Relaxed crystal structures

Hg3Sb2As4 (C2/c), relaxed in r2SCAN+rVV10:
{"group": "C2/c", "cell": {"a": 12.342, "b": 12.67, "c": 6.148, "beta": 103.55}, "sites": [["Hg", "4e", 0, 0.0276, 0.25], ["Hg", "8f", 0.1806, 0.4877, 0.0025], ["Sb", "8f", 0.1625, 0.1728, 0.9193], ["As", "8f", 0.0337, 0.3582, 0.4551], ["As", "8f", 0.1594, 0.2037, 0.4856]]}

Zn3Bi4Sb2 (P-1), relaxed in r2SCAN+rVV10:
{"group": "P-1", "cell": {"a": 6.45, "b": 9.404, "c": 8.734, "alpha": 92.39, "beta": 91.12, "gamma": 69.42}, "sites": [["Zn", "2i", -0.0528, 0.3367, 0.1443], ["Zn", "2i", 0.2732, 0.0249, 0.4764], ["Zn", "2i", 0.6141, 0.6871, 0.8049], ["Bi", "2i", -0.2617, 0.3494, 0.864], ["Bi", "2i", 0.0637, 0.0063, 0.1992], ["Bi", "2i", 0.4003, 0.6755, 0.5261], ["Bi", "2i", 0.2728, 0.3322, 0.889], ["Sb", "2i", -0.0536, 0.6635, 0.5615], ["Sb", "2i", 0.6028, 1.0042, 0.2328]]}

Cd3Bi4As2 (P-1), relaxed in r2SCAN+rVV10:
{"group": "P-1", "cell": {"a": 6.343, "b": 9.869, "c": 9.019, "alpha": 88.05, "beta": 77.98, "gamma": 66.64}, "sites": [["Cd", "2i", 0.2047, 0.3022, 0.1831], ["Cd", "2i", 0.2645, 0.0124, 0.4548], ["Cd", "2i", 0.3009, 0.6646, 0.8511], ["Bi", "2i", 0.0094, 0.3452, 0.8389], ["Bi", "2i", -0.2063, -0.001, 0.2178], ["Bi", "2i", 0.3476, 0.6658, 0.5189], ["Bi", "2i", 0.5007, 0.3082, 0.869], ["As", "2i", -0.0674, 0.6371, 0.5056], ["As", "2i", 0.2425, 1.0065, 0.1686]]}

Cd3Bi4Sb2 (P-1), relaxed in r2SCAN+rVV10:
{"group": "P-1", "cell": {"a": 6.416, "b": 9.201, "c": 9.22, "alpha": 88.57, "beta": 79.99, "gamma": 79.23}, "sites": [["Cd", "2i", -0.0214, 0.3339, 0.1781], ["Cd", "2i", 0.2493, 0.0149, 0.4941], ["Cd", "2i", 0.5152, 0.6734, 0.8296], ["Bi", "2i", -0.0627, 0.3501, 0.8453], ["Bi", "2i", -0.0228, 0.0069, 0.1759], ["Bi", "2i", 0.4396, 0.6808, 0.5057], ["Bi", "2i", 0.4171, 0.3411, 0.8435], ["Sb", "2i", -0.0199, 0.6662, 0.5026], ["Sb", "2i", 0.4455, 1.0032, 0.1677]]}

Zn3Bi4Sb2 (P-1), relaxed in PBEsol:
{"group": "P-1", "cell": {"a": 6.502, "b": 9.259, "c": 8.328, "alpha": 91.82, "beta": 91, "gamma": 69.85}, "sites": [["Zn", "2i", 0.0791, 0.3137, 0.1395], ["Zn", "2i", 0.285, 0.0171, 0.4912], ["Zn", "2i", 0.5048, 0.6858, 0.8511], ["Bi", "2i", -0.2426, 0.3456, 0.8882], ["Bi", "2i", 0.0384, 0.0101, 0.2066], ["Bi", "2i", 0.3977, 0.6777, 0.5286], ["Bi", "2i", 0.2577, 0.3465, 0.8412], ["Sb", "2i", -0.0543, 0.6688, 0.5459], ["Sb", "2i", 0.5457, 0.0053, 0.2078]]}

Mg3Bi4Sb2 (P-1), relaxed in r2SCAN+rVV10:
{"group": "P-1", "cell": {"a": 6.519, "b": 9.725, "c": 9.143, "alpha": 93.86, "beta": 80.15, "gamma": 69.28}, "sites": [["Mg", "2i", -0.0952, 0.3445, 0.1795], ["Mg", "2i", 0.219, 0.0445, 0.5168], ["Mg", "2i", 0.5511, 0.7084, 0.8454], ["Bi", "2i", -0.2618, 0.3393, 0.8795], ["Bi", "2i", 0.0805, -0.0015, 0.2109], ["Bi", "2i", 0.4146, 0.6687, 0.5371], ["Bi", "2i", 0.2264, 0.3302, 0.8889], ["Sb", "2i", -0.116, 0.6537, 0.5621], ["Sb", "2i", 0.5509, 0.9921, 0.2326]]}
